Relaxed structures from a DFT study of one HF molecule on free-standing graphene with a ten-atom hole (two fused rings) whose 8 rim atoms each carry one H

They can include metastable forms, forms that only their symmetry keeps from distorting, and reference structures, such as a clean host or a free molecule. Many lattices were held, and may come from another functional. Learned potentials proposed many of the starting structures, and made any amorphous part.

A sheet (86 C, 1 F and 9 H atoms), relaxed in r2SCAN+rVV10:
96
Lattice="14.7362 8.508 0 -14.7362 8.508 0 0 0 14" pbc="T T F"
H 0.995 15.061 6.002
H -12.562 8.638 6.126
C 1.897 14.511 6.248
C -11.636 6.728 6.324
C -11.614 8.132 6.273
C -10.447 8.854 6.445
C 1.851 13.136 6.433
C -10.416 6.022 6.505
C -10.441 10.304 6.542
C 0.599 12.408 6.52
H -0.617 14.151 6.548
H 2.184 1.973 6.592
C 3.117 2.516 6.608
C -9.201 6.741 6.578
C -9.207 8.156 6.555
C -7.983 8.866 6.632
C -7.979 10.291 6.64
C 1.842 10.285 6.644
C -9.206 11.002 6.618
C 0.612 10.991 6.61
C 3.072 10.999 6.641
C 3.075 12.416 6.559
C -0.616 13.072 6.576
C 4.304 13.119 6.58
C 3.083 3.906 6.706
C 5.529 3.909 6.687
C -7.982 4.616 6.727
C 4.304 4.62 6.713
C 6.76 4.617 6.74
C -7.975 6.032 6.682
C 4.302 6.043 6.75
C -6.756 6.742 6.727
C -6.759 8.161 6.697
C 0.612 8.164 6.744
C 3.074 8.165 6.734
C -5.528 8.867 6.728
C -0.613 8.865 6.736
C 1.842 8.874 6.707
C 4.299 8.873 6.742
C -5.527 10.283 6.72
C -3.075 10.282 6.735
C -0.614 10.285 6.677
C 4.296 10.293 6.708
C -6.758 10.994 6.698
C -4.301 10.989 6.736
C -1.844 10.99 6.697
C 5.525 11 6.735
C -6.758 12.416 6.74
C -1.835 12.406 6.684
C 5.531 12.411 6.686
C -6.759 3.91 6.817
C 1.836 4.625 6.793
C -5.529 6.034 6.8
C 1.844 6.04 6.781
C 6.759 6.038 6.788
C -4.298 6.739 6.813
C -1.843 6.745 6.842
C 0.614 6.744 6.799
C 3.076 6.749 6.752
C 5.528 6.749 6.774
C 7.98 6.742 6.845
C -4.3 8.158 6.769
C -1.843 8.156 6.782
C 5.528 8.165 6.781
C -3.074 8.866 6.762
C 6.757 8.872 6.822
C 6.752 10.292 6.808
C -4.302 12.411 6.767
C -5.527 13.124 6.792
C -3.082 13.125 6.779
H 0.617 2.881 6.926
C -4.308 3.915 6.931
C 0.617 3.959 6.887
C -5.535 4.623 6.851
C -3.077 4.614 6.936
C -0.599 4.619 6.93
C -3.074 6.032 6.865
C -0.613 6.037 6.859
C 9.208 6.031 6.857
C 10.444 6.728 6.93
C 7.982 8.167 6.871
C 9.207 8.877 6.94
C 9.198 10.293 6.934
C 7.971 11.001 6.854
C -3.113 14.515 6.886
H -2.179 15.053 6.938
C -4.323 2.503 6.987
C -1.85 3.888 7.006
C 10.451 8.178 7.01
C -3.098 1.796 7.092
C -1.891 2.508 7.118
C 11.624 8.9 7.121
H -0.982 1.926 7.211
H 12.582 8.402 7.214
H 0.883 15.701 7.873
F 0.183 16.315 7.998

A sheet (86 C, 1 F and 9 H atoms), relaxed in r2SCAN+rVV10:
96
Lattice="14.7362 8.508 0 -14.7362 8.508 0 0 0 14" pbc="T T F"
H 0.993 15.064 6.02
H -12.561 8.642 6.134
C -11.636 6.731 6.338
C -11.614 8.136 6.284
C 1.897 14.514 6.262
C 1.851 13.139 6.448
C -10.416 6.026 6.52
C -10.447 8.858 6.459
C 0.599 12.412 6.538
H 2.184 1.977 6.609
C 3.117 2.519 6.624
C -9.201 6.744 6.593
C -9.207 8.159 6.569
C -7.983 8.87 6.647
C -10.441 10.308 6.557
C -9.206 11.005 6.633
C 0.612 10.994 6.627
C 3.075 12.419 6.575
C -0.615 13.075 6.597
C 4.304 13.122 6.595
H -0.616 14.154 6.573
C 3.083 3.909 6.723
C 5.529 3.912 6.703
C -7.983 4.62 6.744
C 4.303 4.624 6.73
C -7.976 6.036 6.699
C -6.756 6.745 6.744
C -6.759 8.164 6.713
C -5.528 8.871 6.745
C 1.842 8.877 6.724
C -7.979 10.294 6.655
C -5.527 10.287 6.737
C -0.615 10.289 6.694
C 1.842 10.288 6.661
C 4.295 10.296 6.725
C -6.758 10.998 6.714
C -1.844 10.994 6.715
C 3.072 11.002 6.657
C -1.835 12.409 6.703
C 5.531 12.415 6.702
C -6.759 3.914 6.835
C 1.836 4.628 6.812
C 6.76 4.62 6.757
C -5.529 6.037 6.818
C 1.844 6.044 6.799
C 4.302 6.046 6.767
C 6.759 6.042 6.805
C -4.298 6.742 6.831
C 0.614 6.747 6.817
C 3.076 6.752 6.77
C 5.528 6.752 6.791
C -4.3 8.162 6.786
C -1.843 8.159 6.8
C 0.612 8.167 6.762
C 3.074 8.168 6.751
C 5.527 8.168 6.798
C -3.074 8.869 6.78
C -0.613 8.868 6.754
C 4.299 8.876 6.759
C 6.757 8.875 6.839
C -3.075 10.285 6.753
C 6.752 10.295 6.825
C -4.301 10.992 6.754
C 5.525 11.003 6.752
C -6.758 12.419 6.757
C -4.302 12.415 6.785
C -5.527 13.127 6.809
C -3.082 13.129 6.798
H 0.616 2.884 6.946
C 0.617 3.962 6.907
C -5.535 4.626 6.869
C -0.599 4.622 6.949
C -3.074 6.035 6.884
C -0.613 6.041 6.878
C 9.208 6.034 6.875
C -1.843 6.748 6.861
C 7.98 6.746 6.863
C 10.444 6.731 6.948
C 7.982 8.17 6.889
C 7.971 11.005 6.872
C -3.113 14.518 6.903
C -4.323 2.507 7.006
C -4.308 3.918 6.951
C -1.85 3.89 7.025
C -3.077 4.617 6.955
C 10.45 8.182 7.027
C 9.206 8.88 6.958
C 9.198 10.296 6.953
H -2.179 15.057 6.955
C -3.098 1.799 7.11
C -1.891 2.511 7.137
C 11.624 8.903 7.138
H -0.982 1.928 7.23
H 12.582 8.406 7.23
H 0.911 15.789 7.892
F 0.18 16.371 7.98

A sheet (86 C, 1 F and 9 H atoms), relaxed in r2SCAN+rVV10:
96
Lattice="14.7362 8.508 0 -14.7362 8.508 0 0 0 14" pbc="T T F"
F 0.192 16.402 6.03
H 0.911 15.805 6.131
H -0.982 1.92 6.771
H 12.582 8.398 6.77
C -3.097 1.791 6.888
C -1.891 2.503 6.861
C 11.624 8.895 6.861
C -4.323 2.498 6.99
H 0.617 2.876 7.047
C -4.307 3.91 7.044
C -1.85 3.883 6.97
C -3.077 4.609 7.039
C -0.599 4.614 7.044
C 10.444 6.723 7.047
C 10.451 8.174 6.969
C 9.207 8.872 7.037
C 9.198 10.288 7.042
H -2.179 15.049 7.04
C 0.617 3.954 7.086
C -5.535 4.618 7.123
C -3.074 6.027 7.108
C -0.612 6.033 7.113
C 9.208 6.026 7.118
C -1.843 6.74 7.13
C 7.98 6.738 7.129
C 7.982 8.162 7.104
C 7.971 10.997 7.12
C -3.113 14.51 7.09
C -6.758 3.906 7.157
C -7.982 4.611 7.245
C 1.836 4.62 7.179
C 6.76 4.612 7.234
C -5.529 6.029 7.173
C 1.844 6.035 7.191
C 4.302 6.038 7.222
C 6.759 6.034 7.186
C -6.755 6.737 7.245
C -4.298 6.734 7.16
C 0.614 6.739 7.172
C 3.076 6.744 7.219
C 5.528 6.744 7.199
C -4.3 8.154 7.203
C -1.843 8.151 7.189
C 0.612 8.159 7.226
C 3.074 8.16 7.237
C 5.528 8.16 7.192
C -5.528 8.863 7.244
C -3.074 8.861 7.209
C -0.613 8.86 7.234
C 4.299 8.868 7.23
C 6.757 8.867 7.152
C -3.075 10.277 7.236
C 6.752 10.287 7.165
C -4.301 10.984 7.236
C 5.525 10.995 7.237
C -6.758 12.411 7.233
C -4.302 12.407 7.206
C -5.527 13.119 7.182
C -3.081 13.121 7.193
C 3.083 3.901 7.266
C 5.529 3.904 7.287
C 4.304 4.616 7.26
C -7.975 6.028 7.29
C -6.759 8.156 7.275
C -7.983 8.862 7.341
C 1.842 8.869 7.263
C -7.979 10.286 7.334
C -5.527 10.279 7.252
C -0.614 10.281 7.293
C 1.842 10.28 7.326
C 4.296 10.288 7.263
C -6.758 10.99 7.275
C -1.844 10.985 7.273
C 3.072 10.994 7.329
C -1.835 12.401 7.286
C 5.531 12.407 7.286
H 2.184 1.968 7.38
C 3.117 2.51 7.365
C -9.201 6.736 7.395
C -9.206 8.151 7.419
C -10.441 10.299 7.433
C -9.205 10.997 7.356
C 0.612 10.986 7.36
C 0.599 12.404 7.449
C 3.075 12.411 7.412
C -0.615 13.067 7.392
C 4.304 13.114 7.392
H -0.616 14.146 7.417
C -10.416 6.018 7.468
C -10.447 8.85 7.53
C 1.851 13.132 7.538
C -11.636 6.723 7.651
C -11.613 8.128 7.707
C 1.897 14.507 7.726
H -12.559 8.634 7.861
H 0.994 15.056 7.97
